Relaxed structures from a DFT study of the Mo vacancy at the 1/2⟨111⟩ edge dislocation in Mo (Im-3m)

They can include metastable forms and reference structures, such as a clean host or a free molecule. Learned potentials proposed many of the starting structures, and made any amorphous part.

The defect in the dipole's cell (Mo608), relaxed in PBEsol with the first 427 atoms held:
608
Lattice="39.4671 0 0 0.48 30.9928 -2.5555 0 0 7.6665" pbc="T T T"
Mo 0.737 15.525 -1.279
Mo 3.352 15.666 -1.283
Mo 16.553 15.688 -1.271
Mo 5.978 15.79 -1.285
Mo 13.926 15.808 -1.269
Mo 8.623 15.868 -1.281
Mo 11.278 15.875 -1.274
Mo 29.684 19.533 -1.282
Mo 27.104 19.623 -1.289
Mo 32.266 19.604 -1.273
Mo 24.531 19.795 -1.278
Mo 34.839 19.768 -1.281
Mo 37.435 19.928 -1.289
Mo 21.933 19.953 -1.27
Mo 0.596 20.058 -1.292
Mo 19.305 20.083 -1.265
Mo 3.249 20.169 -1.292
Mo 16.651 20.191 -1.264
Mo 5.921 20.255 -1.288
Mo 8.605 20.305 -1.281
Mo 11.294 20.31 -1.274
Mo 13.979 20.27 -1.267
Mo 27.971 24.166 -1.327
Mo 25.057 24.304 -1.307
Mo 22.265 24.427 -1.293
Mo 37.087 24.398 -1.264
Mo 19.516 24.539 -1.283
Mo 39.84 24.508 -1.276
Mo 3.116 24.606 -1.279
Mo 16.776 24.633 -1.279
Mo 5.853 24.684 -1.278
Mo 8.585 24.732 -1.278
Mo 11.314 24.739 -1.277
Mo 14.043 24.704 -1.277
Mo 28.253 28.445 -1.284
Mo 31.094 28.434 -1.273
Mo 33.944 28.545 -1.273
Mo 25.401 28.574 -1.285
Mo 22.545 28.731 -1.287
Mo 36.798 28.696 -1.271
Mo 39.632 28.833 -1.274
Mo 19.711 28.874 -1.284
Mo 2.982 28.958 -1.275
Mo 16.897 29.002 -1.282
Mo 5.782 29.067 -1.276
Mo 8.563 29.141 -1.276
Mo 14.105 29.103 -1.283
Mo 11.332 29.156 -1.281
Mo 31.349 24.154 -1.236
Mo 34.287 24.279 -1.249
Mo 7.921 9.15 -0.061
Mo 0.536 0.027 -0.001
Mo 17.433 0.123 -0.001
Mo 3.369 0.162 -0.002
Mo 6.193 0.287 -0.003
Mo 14.602 0.259 -0.001
Mo 8.998 0.365 -0.001
Mo 11.792 0.355 -0.001
Mo 37.024 4.211 -0.005
Mo 0.342 4.321 -0.009
Mo 3.151 4.448 -0.015
Mo 6.005 4.602 -0.018
Mo 14.806 4.567 0.015
Mo 11.882 4.737 0
Mo 8.942 4.756 -0.001
Mo 36.887 8.604 0.007
Mo 39.581 8.703 0.005
Mo 2.783 8.817 0
Mo 5.402 8.957 -0.021
Mo 10.372 9.237 0.008
Mo 36.768 13.08 0.011
Mo 39.395 13.207 0.009
Mo 2.541 13.349 0.006
Mo 5.145 13.5 0.004
Mo 7.76 13.626 0.002
Mo 13.021 13.609 -0.001
Mo 10.391 13.67 0
Mo 34.056 17.456 -0.006
Mo 36.662 17.604 -0.008
Mo 39.271 17.75 -0.011
Mo 2.426 17.883 -0.013
Mo 18.353 17.864 0.012
Mo 5.066 17.995 -0.012
Mo 15.719 17.981 0.014
Mo 7.724 18.072 -0.007
Mo 10.396 18.096 0.002
Mo 13.065 18.064 0.01
Mo 28.889 21.777 -0.039
Mo 31.322 21.8 0.047
Mo 26.404 21.953 -0.046
Mo 33.816 21.99 0.031
Mo 23.836 22.123 -0.01
Mo 36.407 22.143 0.001
Mo 21.19 22.253 0.002
Mo 39.064 22.264 -0.007
Mo 2.286 22.367 -0.008
Mo 15.813 22.448 0.007
Mo 18.508 22.36 0.006
Mo 4.986 22.452 -0.007
Mo 7.693 22.509 -0.004
Mo 10.401 22.529 0.001
Mo 13.109 22.507 0.004
Mo 30.154 26.221 -0.002
Mo 27.205 26.314 -0.014
Mo 33.105 26.345 0.016
Mo 24.314 26.489 -0.017
Mo 35.979 26.508 0.014
Mo 21.483 26.634 -0.013
Mo 38.8 26.642 0.008
Mo 2.124 26.756 0.004
Mo 18.688 26.756 -0.007
Mo 4.898 26.854 0.002
Mo 7.657 26.924 0.001
Mo 10.407 26.95 0
Mo 13.156 26.926 -0.003
Mo 15.914 26.857 -0.004
Mo 32.944 30.681 0
Mo 35.763 30.797 -0.001
Mo 38.594 30.931 -0.001
Mo 12.836 9.119 0.058
Mo 4.847 6.682 1.25
Mo 7.726 6.818 1.226
Mo 26.007 24.257 1.242
Mo 36.157 2.006 1.274
Mo 38.969 2.127 1.272
Mo 2.33 2.26 1.269
Mo 5.179 2.408 1.269
Mo 8.033 2.543 1.271
Mo 13.721 2.477 1.281
Mo 10.875 2.571 1.279
Mo 36.044 6.367 1.277
Mo 38.785 6.46 1.275
Mo 2.066 6.567 1.267
Mo 14.068 6.742 1.31
Mo 11.056 6.852 1.3
Mo 35.934 10.801 1.29
Mo 38.594 10.906 1.29
Mo 1.764 11.03 1.288
Mo 4.369 11.178 1.281
Mo 6.945 11.353 1.271
Mo 12.107 11.42 1.286
Mo 9.524 11.462 1.274
Mo 35.846 15.293 1.283
Mo 38.463 15.43 1.279
Mo 1.608 15.573 1.275
Mo 4.225 15.71 1.271
Mo 6.857 15.822 1.271
Mo 14.804 15.772 1.287
Mo 9.509 15.879 1.276
Mo 12.163 15.86 1.284
Mo 30.546 19.54 1.279
Mo 27.963 19.579 1.267
Mo 25.39 19.734 1.272
Mo 33.125 19.651 1.282
Mo 35.701 19.825 1.271
Mo 22.803 19.905 1.283
Mo 20.184 20.042 1.288
Mo 38.308 19.973 1.265
Mo 1.477 20.097 1.264
Mo 4.138 20.201 1.263
Mo 14.872 20.248 1.29
Mo 17.538 20.157 1.291
Mo 6.814 20.276 1.27
Mo 9.502 20.311 1.276
Mo 12.19 20.302 1.284
Mo 29.027 24.149 1.255
Mo 32.351 24.185 1.327
Mo 35.228 24.321 1.302
Mo 23.188 24.387 1.257
Mo 38.007 24.436 1.286
Mo 1.288 24.542 1.279
Mo 20.43 24.503 1.27
Mo 4.029 24.635 1.277
Mo 17.689 24.604 1.276
Mo 6.765 24.704 1.276
Mo 9.495 24.739 1.278
Mo 12.223 24.732 1.278
Mo 14.953 24.684 1.278
Mo 29.2 28.429 1.274
Mo 26.354 28.522 1.272
Mo 32.042 28.46 1.282
Mo 34.896 28.595 1.284
Mo 23.495 28.68 1.269
Mo 37.745 28.743 1.284
Mo 20.653 28.828 1.27
Mo 1.106 28.876 1.282
Mo 3.917 28.997 1.28
Mo 17.833 28.961 1.272
Mo 6.712 29.097 1.28
Mo 12.255 29.145 1.275
Mo 15.033 29.074 1.272
Mo 9.486 29.154 1.278
Mo 37.95 4.246 2.55
Mo 1.275 4.361 2.545
Mo 4.096 4.495 2.539
Mo 6.971 4.659 2.537
Mo 6.254 9.014 2.521
Mo 8.748 9.203 2.507
Mo 34.926 17.504 2.549
Mo 37.531 17.654 2.547
Mo 0.676 17.796 2.544
Mo 3.303 17.923 2.542
Mo 5.95 18.025 2.544
Mo 29.695 21.763 2.547
Mo 27.233 21.879 2.495
Mo 24.703 22.072 2.538
Mo 0.491 22.3 2.548
Mo 3.185 22.398 2.547
Mo 5.887 22.475 2.549
Mo 25.269 26.432 2.539
Mo 22.421 26.589 2.541
Mo 19.617 26.718 2.547
Mo 1.48 0.072 2.554
Mo 4.312 0.206 2.554
Mo 15.544 0.216 2.554
Mo 7.13 0.321 2.553
Mo 12.727 0.331 2.556
Mo 9.93 0.373 2.554
Mo 35.176 4.148 2.552
Mo 12.871 4.684 2.567
Mo 9.923 4.78 2.555
Mo 37.787 8.635 2.562
Mo 1.008 8.739 2.56
Mo 3.665 8.86 2.552
Mo 13.665 9.045 2.599
Mo 11.18 9.222 2.593
Mo 37.646 13.12 2.566
Mo 0.801 13.253 2.564
Mo 3.409 13.399 2.561
Mo 6.015 13.547 2.559
Mo 13.892 13.569 2.553
Mo 8.635 13.652 2.557
Mo 11.269 13.661 2.556
Mo 32.312 17.377 2.552
Mo 19.227 17.82 2.566
Mo 16.6 17.945 2.569
Mo 13.952 18.041 2.567
Mo 8.614 18.086 2.55
Mo 11.287 18.092 2.56
Mo 32.148 21.854 2.614
Mo 34.668 22.046 2.574
Mo 22.076 22.214 2.556
Mo 37.289 22.186 2.553
Mo 19.405 22.326 2.561
Mo 16.712 22.421 2.562
Mo 8.596 22.52 2.553
Mo 11.304 22.526 2.557
Mo 14.012 22.491 2.56
Mo 31.135 26.246 2.554
Mo 28.195 26.261 2.554
Mo 34.071 26.401 2.572
Mo 36.924 26.555 2.568
Mo 39.732 26.682 2.562
Mo 3.05 26.791 2.558
Mo 16.837 26.826 2.55
Mo 5.819 26.882 2.557
Mo 8.574 26.938 2.556
Mo 11.323 26.948 2.554
Mo 14.074 26.907 2.552
Mo 33.881 30.716 2.556
Mo 36.706 30.841 2.555
Mo 39.539 30.976 2.555
Mo 34.292 1.935 3.829
Mo 37.092 2.045 3.829
Mo 0.443 2.17 3.827
Mo 3.277 2.308 3.824
Mo 14.674 2.425 3.839
Mo 6.132 2.458 3.825
Mo 8.98 2.568 3.826
Mo 11.822 2.555 3.837
Mo 36.957 6.397 3.832
Mo 0.233 6.494 3.828
Mo 2.987 6.605 3.816
Mo 5.788 6.724 3.801
Mo 8.73 6.847 3.791
Mo 36.823 10.834 3.845
Mo 39.476 10.945 3.845
Mo 2.636 11.076 3.842
Mo 5.231 11.236 3.833
Mo 7.805 11.399 3.826
Mo 12.967 11.376 3.841
Mo 10.387 11.468 3.835
Mo 34.094 15.213 3.839
Mo 36.719 15.337 3.837
Mo 39.334 15.478 3.833
Mo 2.48 15.62 3.828
Mo 15.679 15.732 3.841
Mo 5.101 15.752 3.825
Mo 7.739 15.848 3.828
Mo 13.045 15.837 3.841
Mo 10.394 15.881 3.835
Mo 28.822 19.548 3.825
Mo 31.406 19.565 3.838
Mo 26.245 19.673 3.825
Mo 33.982 19.707 3.835
Mo 23.668 19.852 3.836
Mo 36.566 19.879 3.825
Mo 21.06 19.999 3.843
Mo 39.184 20.016 3.82
Mo 2.362 20.134 3.819
Mo 18.423 20.121 3.846
Mo 5.028 20.23 3.821
Mo 15.762 20.221 3.846
Mo 7.709 20.293 3.827
Mo 10.398 20.313 3.834
Mo 13.085 20.288 3.841
Mo 30.25 24.149 3.846
Mo 26.979 24.205 3.786
Mo 24.119 24.346 3.808
Mo 21.346 24.466 3.824
Mo 38.925 24.473 3.838
Mo 2.202 24.575 3.833
Mo 18.602 24.572 3.83
Mo 4.942 24.661 3.832
Mo 7.675 24.72 3.832
Mo 10.405 24.741 3.833
Mo 13.133 24.72 3.833
Mo 15.864 24.66 3.832
Mo 30.148 28.426 3.835
Mo 27.305 28.478 3.828
Mo 32.991 28.498 3.837
Mo 24.448 28.627 3.825
Mo 35.848 28.646 3.84
Mo 21.598 28.781 3.825
Mo 38.689 28.789 3.839
Mo 2.045 28.918 3.836
Mo 18.771 28.919 3.827
Mo 4.851 29.034 3.835
Mo 15.964 29.04 3.828
Mo 7.638 29.122 3.835
Mo 13.179 29.128 3.829
Mo 10.409 29.159 3.832
Mo 12.106 6.833 3.881
Mo 33.33 24.232 3.87
Mo 36.161 24.359 3.853
Mo 2.425 0.117 5.11
Mo 5.254 0.248 5.109
Mo 16.488 0.17 5.109
Mo 8.065 0.348 5.109
Mo 13.663 0.298 5.111
Mo 10.86 0.369 5.109
Mo 36.099 4.179 5.106
Mo 38.878 4.283 5.103
Mo 2.211 4.403 5.099
Mo 5.047 4.546 5.093
Mo 13.843 4.626 5.127
Mo 7.948 4.712 5.099
Mo 10.895 4.772 5.108
Mo 38.685 8.668 5.117
Mo 1.898 8.776 5.114
Mo 4.54 8.907 5.101
Mo 7.095 9.082 5.061
Mo 9.574 9.234 5.087
Mo 35.888 13.042 5.121
Mo 38.521 13.163 5.121
Mo 1.672 13.3 5.119
Mo 4.277 13.45 5.115
Mo 14.762 13.523 5.107
Mo 6.886 13.59 5.114
Mo 12.146 13.64 5.111
Mo 9.513 13.667 5.112
Mo 33.185 17.413 5.106
Mo 35.794 17.554 5.105
Mo 38.4 17.703 5.101
Mo 1.55 17.84 5.099
Mo 17.478 17.906 5.124
Mo 4.184 17.96 5.098
Mo 14.837 18.013 5.123
Mo 6.836 18.051 5.101
Mo 9.504 18.094 5.109
Mo 12.177 18.081 5.118
Mo 28.059 21.819 5.053
Mo 30.495 21.768 5.135
Mo 25.558 22.018 5.081
Mo 35.532 22.096 5.119
Mo 22.958 22.17 5.108
Mo 38.174 22.226 5.106
Mo 1.388 22.334 5.103
Mo 20.299 22.291 5.116
Mo 4.085 22.426 5.103
Mo 17.611 22.392 5.118
Mo 6.79 22.494 5.105
Mo 9.499 22.527 5.11
Mo 12.207 22.519 5.113
Mo 14.913 22.471 5.117
Mo 29.181 26.228 5.112
Mo 32.129 26.291 5.121
Mo 26.233 26.372 5.093
Mo 23.365 26.541 5.095
Mo 35.029 26.457 5.126
Mo 37.864 26.6 5.121
Mo 1.196 26.72 5.116
Mo 20.548 26.677 5.101
Mo 3.974 26.824 5.113
Mo 17.761 26.792 5.105
Mo 6.739 26.905 5.112
Mo 9.491 26.947 5.111
Mo 12.239 26.94 5.108
Mo 14.993 26.884 5.107
Mo 32.009 30.654 5.112
Mo 34.821 30.755 5.111
Mo 37.65 30.886 5.111
Mo 12.011 9.179 5.168
Mo 32.975 21.922 5.159
Mo 6.746 6.771 6.35
Mo 35.223 1.969 6.385
Mo 38.03 2.085 6.383
Mo 1.385 2.214 6.382
Mo 4.227 2.357 6.38
Mo 15.628 2.372 6.396
Mo 7.084 2.505 6.384
Mo 12.77 2.521 6.391
Mo 9.927 2.575 6.386
Mo 37.871 6.428 6.387
Mo 1.149 6.53 6.381
Mo 3.913 6.644 6.367
Mo 13.098 6.794 6.433
Mo 9.837 6.851 6.375
Mo 37.71 10.868 6.401
Mo 0.888 10.987 6.401
Mo 3.505 11.125 6.396
Mo 6.089 11.297 6.385
Mo 13.826 11.325 6.396
Mo 8.665 11.438 6.381
Mo 11.248 11.452 6.396
Mo 34.971 15.251 6.394
Mo 37.592 15.383 6.391
Mo 19.167 15.545 -1.274
Mo 26.001 4.103 0.007
Mo 28.74 4.06 0.003
Mo 31.495 4.065 -0.002
Mo 34.251 4.123 -0.004
Mo 23.249 4.196 -0.006
Mo 20.467 4.29 0.006
Mo 17.659 4.412 0.012
Mo 26.048 8.508 -0.03
Mo 28.75 8.475 -0.004
Mo 31.466 8.481 0
Mo 34.181 8.527 0.007
Mo 23.385 8.579 -0.018
Mo 20.678 8.673 -0.001
Mo 18.004 8.785 -0.008
Mo 15.369 8.926 0.017
Mo 26.121 12.948 -0.011
Mo 28.774 12.9 -0.005
Mo 31.454 12.913 0.004
Mo 23.479 13.035 -0.023
Mo 34.119 12.974 0.008
Mo 20.851 13.171 -0.013
Mo 18.236 13.317 -0.008
Mo 15.633 13.472 -0.004
Mo 28.801 17.336 -0.002
Mo 31.435 17.348 -0.004
Mo 26.178 17.428 0
Mo 23.574 17.573 0.004
Mo 20.969 17.727 0.008
Mo 30.144 30.629 -0.001
Mo 27.346 30.672 -0.003
Mo 24.533 30.785 0
Mo 21.699 30.927 -0.002
Mo 30.585 1.85 1.276
Mo 25.041 1.938 1.282
Mo 27.817 1.858 1.279
Mo 33.361 1.906 1.274
Mo 22.245 2.041 1.283
Mo 19.426 2.173 1.284
Mo 16.581 2.32 1.285
Mo 25.121 6.33 1.278
Mo 27.846 6.274 1.274
Mo 30.572 6.265 1.277
Mo 33.304 6.299 1.277
Mo 22.39 6.403 1.282
Mo 19.651 6.499 1.283
Mo 16.892 6.614 1.295
Mo 25.199 10.741 1.263
Mo 27.876 10.694 1.267
Mo 30.564 10.686 1.277
Mo 33.253 10.723 1.285
Mo 22.538 10.839 1.265
Mo 19.894 10.954 1.265
Mo 17.273 11.091 1.269
Mo 14.683 11.264 1.281
Mo 27.908 15.137 1.269
Mo 30.561 15.119 1.276
Mo 25.268 15.215 1.267
Mo 33.213 15.179 1.282
Mo 22.647 15.354 1.271
Mo 20.037 15.497 1.278
Mo 17.426 15.641 1.284
Mo 29.661 8.472 2.548
Mo 21.583 8.64 2.549
Mo 24.35 13.01 2.538
Mo 21.727 13.129 2.539
Mo 19.106 13.269 2.545
Mo 18.38 0.076 2.555
Mo 26.907 4.097 2.567
Mo 29.659 4.059 2.556
Mo 32.413 4.08 2.553
Mo 24.16 4.155 2.556
Mo 21.4 4.252 2.559
Mo 18.597 4.367 2.565
Mo 15.766 4.513 2.571
Mo 26.938 8.495 2.56
Mo 32.372 8.492 2.563
Mo 35.086 8.55 2.56
Mo 24.272 8.553 2.57
Mo 18.894 8.746 2.552
Mo 16.24 8.875 2.561
Mo 26.998 12.915 2.552
Mo 29.669 12.896 2.554
Mo 32.344 12.927 2.561
Mo 35.004 13.006 2.566
Mo 16.5 13.419 2.552
Mo 29.681 17.33 2.553
Mo 27.05 17.386 2.554
Mo 24.442 17.523 2.558
Mo 21.839 17.676 2.562
Mo 28.281 30.647 2.554
Mo 31.073 30.639 2.555
Mo 25.473 30.743 2.554
Mo 22.644 30.879 2.556
Mo 25.967 1.907 3.838
Mo 28.736 1.852 3.831
Mo 31.509 1.863 3.829
Mo 23.18 2.002 3.838
Mo 20.367 2.129 3.84
Mo 17.533 2.27 3.84
Mo 26.024 6.315 3.839
Mo 28.744 6.273 3.833
Mo 31.477 6.273 3.833
Mo 34.217 6.318 3.832
Mo 23.324 6.394 3.848
Mo 20.566 6.461 3.834
Mo 17.818 6.578 3.847
Mo 26.082 10.71 3.825
Mo 28.761 10.679 3.829
Mo 31.456 10.692 3.836
Mo 34.148 10.746 3.842
Mo 23.439 10.786 3.829
Mo 20.775 10.918 3.817
Mo 18.144 11.038 3.826
Mo 15.542 11.203 3.831
Mo 28.789 15.117 3.824
Mo 31.447 15.131 3.833
Mo 26.144 15.183 3.823
Mo 23.519 15.307 3.825
Mo 20.906 15.449 3.831
Mo 18.297 15.593 3.838
Mo 15.019 6.694 3.859
Mo 19.328 0.03 5.11
Mo 25.082 4.132 5.114
Mo 27.833 4.066 5.117
Mo 30.576 4.059 5.109
Mo 33.332 4.099 5.108
Mo 22.317 4.214 5.112
Mo 19.534 4.327 5.12
Mo 16.714 4.46 5.126
Mo 27.839 8.481 5.111
Mo 30.546 8.473 5.112
Mo 33.28 8.507 5.115
Mo 22.489 8.608 5.098
Mo 35.984 8.576 5.118
Mo 19.802 8.707 5.103
Mo 17.117 8.829 5.112
Mo 14.516 8.981 5.137
Mo 27.891 12.914 5.105
Mo 30.561 12.901 5.111
Mo 33.232 12.948 5.118
Mo 25.234 12.975 5.096
Mo 22.596 13.091 5.092
Mo 19.977 13.22 5.1
Mo 17.368 13.368 5.105
Mo 30.556 17.331 5.108
Mo 27.924 17.356 5.109
Mo 25.309 17.473 5.113
Mo 22.707 17.625 5.117
Mo 20.101 17.771 5.121
Mo 29.212 30.635 5.111
Mo 26.409 30.703 5.109
Mo 23.589 30.832 5.111
Mo 20.752 30.973 5.11
Mo 29.663 1.845 6.387
Mo 26.893 1.877 6.391
Mo 32.433 1.882 6.385
Mo 24.114 1.97 6.391
Mo 21.311 2.088 6.397
Mo 18.48 2.221 6.396
Mo 26.92 6.304 6.376
Mo 29.662 6.259 6.39
Mo 32.39 6.287 6.386
Mo 35.131 6.341 6.389
Mo 21.488 6.439 6.389
Mo 24.219 6.36 6.384
Mo 18.739 6.537 6.396
Mo 15.959 6.653 6.412
Mo 26.962 10.685 6.364
Mo 29.665 10.688 6.388
Mo 32.356 10.702 6.391
Mo 24.317 10.761 6.367
Mo 35.042 10.772 6.4
Mo 21.664 10.867 6.373
Mo 19.022 10.995 6.376
Mo 16.406 11.145 6.384
Mo 29.677 15.115 6.383
Mo 27.025 15.158 6.379
Mo 32.331 15.151 6.392
Mo 24.394 15.259 6.379
Mo 21.78 15.396 6.387

The defect in the perfect supercell (Mo215), relaxed in PBEsol with the first 40 atoms held:
215
Lattice="21.6841 0 0 10.8421 19.9182 3.8332 0 0 7.6665" pbc="T T T"
Mo 13.553 0 0
Mo 14.456 0 2.556
Mo 14.456 8.853 2.556
Mo 9.035 13.279 2.556
Mo 11.746 13.279 2.556
Mo 14.456 13.279 2.556
Mo 17.167 13.279 2.556
Mo 13.553 2.213 3.833
Mo 13.553 6.639 3.833
Mo 13.553 11.066 3.833
Mo 21.684 15.492 3.833
Mo 24.395 15.492 3.833
Mo 27.105 15.492 3.833
Mo 12.649 0 5.111
Mo 12.649 8.853 5.111
Mo 9.939 13.279 5.111
Mo 12.649 13.279 5.111
Mo 15.36 13.279 5.111
Mo 18.07 13.279 5.111
Mo 23.491 17.705 5.111
Mo 26.202 17.705 5.111
Mo 11.746 11.066 6.389
Mo 14.456 11.066 6.389
Mo 19.877 15.492 6.389
Mo 22.588 15.492 6.389
Mo 25.298 15.492 6.389
Mo 28.009 15.492 6.389
Mo 13.553 8.853 7.667
Mo 10.842 13.279 7.667
Mo 13.553 13.279 7.667
Mo 16.263 13.279 7.667
Mo 24.395 17.705 7.667
Mo 12.649 11.066 8.944
Mo 15.36 11.066 8.944
Mo 20.781 15.492 8.944
Mo 23.491 15.492 8.944
Mo 26.202 15.492 8.944
Mo 28.912 15.492 8.944
Mo 22.588 17.705 10.222
Mo 25.298 17.705 10.222
Mo 2.712 0.014 0.003
Mo 5.418 0.004 0.007
Mo 10.84 0.002 0
Mo 16.266 0.003 0.001
Mo 18.98 0.005 0.002
Mo 1.817 2.228 1.278
Mo 4.495 2.238 1.269
Mo 7.222 2.21 1.283
Mo 9.932 2.219 1.276
Mo 12.649 2.213 1.278
Mo 15.361 2.214 1.278
Mo 18.081 2.217 1.278
Mo 20.796 2.226 1.278
Mo 7.223 6.639 1.282
Mo 12.65 6.64 1.279
Mo 15.362 6.639 1.278
Mo 18.081 6.637 1.278
Mo 20.798 6.629 1.277
Mo 0.914 0.022 2.548
Mo 3.603 4.425 2.536
Mo 17.174 4.427 2.55
Mo 22.613 4.425 2.547
Mo 22.597 8.832 2.546
Mo 3.617 0.009 2.562
Mo 6.314 0.006 2.561
Mo 9.032 0.001 2.558
Mo 11.743 0.003 2.554
Mo 17.17 0.002 2.557
Mo 19.885 0.009 2.556
Mo 6.306 4.427 2.555
Mo 9.025 4.425 2.556
Mo 11.744 4.426 2.557
Mo 14.458 4.426 2.557
Mo 19.887 4.428 2.563
Mo 6.315 8.845 2.558
Mo 9.032 8.85 2.557
Mo 11.744 8.85 2.555
Mo 19.885 8.847 2.554
Mo 25.299 8.843 2.559
Mo 17.17 8.851 2.557
Mo 19.878 13.279 2.555
Mo 22.588 13.275 2.557
Mo 25.297 13.277 2.555
Mo 28.007 13.275 2.557
Mo 2.711 2.227 3.837
Mo 5.418 2.216 3.834
Mo 8.126 2.216 3.835
Mo 10.839 2.215 3.834
Mo 16.267 2.216 3.834
Mo 18.98 2.218 3.834
Mo 21.689 2.218 3.84
Mo 5.418 6.635 3.829
Mo 8.127 6.636 3.834
Mo 10.839 6.637 3.834
Mo 16.267 6.638 3.833
Mo 18.981 6.637 3.833
Mo 21.689 6.637 3.835
Mo 24.396 6.626 3.833
Mo 8.13 11.064 3.833
Mo 10.841 11.064 3.833
Mo 16.264 11.064 3.834
Mo 18.977 11.065 3.834
Mo 21.685 11.065 3.836
Mo 24.395 11.054 3.833
Mo 27.103 11.063 3.832
Mo 10.844 15.495 3.835
Mo 13.553 15.494 3.834
Mo 16.262 15.494 3.834
Mo 18.972 15.493 3.834
Mo 29.818 15.494 3.834
Mo 1.808 0.01 5.111
Mo 4.509 0.021 5.123
Mo 7.221 0.006 5.114
Mo 9.936 0.002 5.11
Mo 15.362 0.003 5.112
Mo 18.075 0.003 5.111
Mo 20.791 0.008 5.111
Mo 4.494 4.428 5.123
Mo 7.22 4.425 5.106
Mo 9.933 4.426 5.118
Mo 12.649 4.426 5.11
Mo 15.363 4.427 5.111
Mo 18.081 4.428 5.112
Mo 20.801 4.426 5.114
Mo 23.504 4.428 5.134
Mo 7.221 8.845 5.112
Mo 15.363 8.85 5.113
Mo 20.792 8.847 5.107
Mo 23.489 8.845 5.107
Mo 26.194 8.831 5.121
Mo 9.936 8.851 5.111
Mo 18.074 8.852 5.11
Mo 7.228 13.278 5.112
Mo 20.782 13.276 5.111
Mo 23.493 13.278 5.112
Mo 26.2 13.276 5.11
Mo 9.944 17.712 5.117
Mo 12.652 17.715 5.112
Mo 15.358 17.709 5.111
Mo 18.07 17.708 5.11
Mo 20.779 17.706 5.111
Mo 28.915 17.708 5.113
Mo 3.605 2.233 6.398
Mo 6.31 2.225 6.392
Mo 9.026 2.216 6.39
Mo 11.745 2.214 6.389
Mo 14.457 2.213 6.389
Mo 17.174 2.22 6.392
Mo 19.884 2.214 6.387
Mo 22.612 2.239 6.406
Mo 3.607 6.626 6.393
Mo 6.311 6.627 6.391
Mo 9.025 6.636 6.39
Mo 11.746 6.639 6.389
Mo 14.457 6.64 6.388
Mo 17.175 6.634 6.392
Mo 19.885 6.643 6.386
Mo 22.612 6.615 6.401
Mo 6.32 11.059 6.385
Mo 9.033 11.063 6.387
Mo 17.169 11.065 6.389
Mo 19.878 11.063 6.391
Mo 22.59 11.063 6.391
Mo 25.296 11.056 6.389
Mo 9.036 15.493 6.389
Mo 11.748 15.496 6.39
Mo 14.454 15.493 6.389
Mo 17.166 15.495 6.389
Mo 0.003 0.005 7.664
Mo 8.126 0.004 7.666
Mo 5.398 4.425 7.672
Mo 8.105 4.425 7.669
Mo 10.841 4.426 7.667
Mo 13.553 4.426 7.667
Mo 16.266 4.427 7.667
Mo 19.002 4.428 7.666
Mo 21.708 4.429 7.663
Mo 5.42 8.848 7.671
Mo 8.126 8.848 7.666
Mo 18.98 8.848 7.668
Mo 21.688 8.849 7.662
Mo 24.395 8.839 7.667
Mo 10.84 8.85 7.667
Mo 16.266 8.851 7.667
Mo 8.13 13.277 7.667
Mo 18.975 13.277 7.666
Mo 21.685 13.277 7.667
Mo 24.394 13.277 7.667
Mo 27.104 13.276 7.666
Mo 10.845 17.709 7.669
Mo 13.553 17.717 7.668
Mo 16.262 17.706 7.666
Mo 18.971 17.706 7.667
Mo 21.683 17.707 7.666
Mo 27.107 17.707 7.667
Mo 29.819 17.707 7.668
Mo 4.495 6.614 8.93
Mo 9.933 6.633 8.942
Mo 23.501 6.62 8.937
Mo 7.227 11.063 8.944
Mo 9.938 11.063 8.944
Mo 18.072 11.064 8.946
Mo 20.786 11.06 8.948
Mo 23.493 11.057 8.944
Mo 26.2 11.062 8.943
Mo 9.941 15.496 8.944
Mo 12.651 15.494 8.946
Mo 15.359 15.496 8.944
Mo 18.07 15.492 8.945
Mo 11.748 17.709 10.225
Mo 14.455 17.714 10.224
Mo 17.162 17.711 10.22
Mo 19.876 17.707 10.221
Mo 28.011 17.708 10.223
Mo 30.721 17.709 10.224
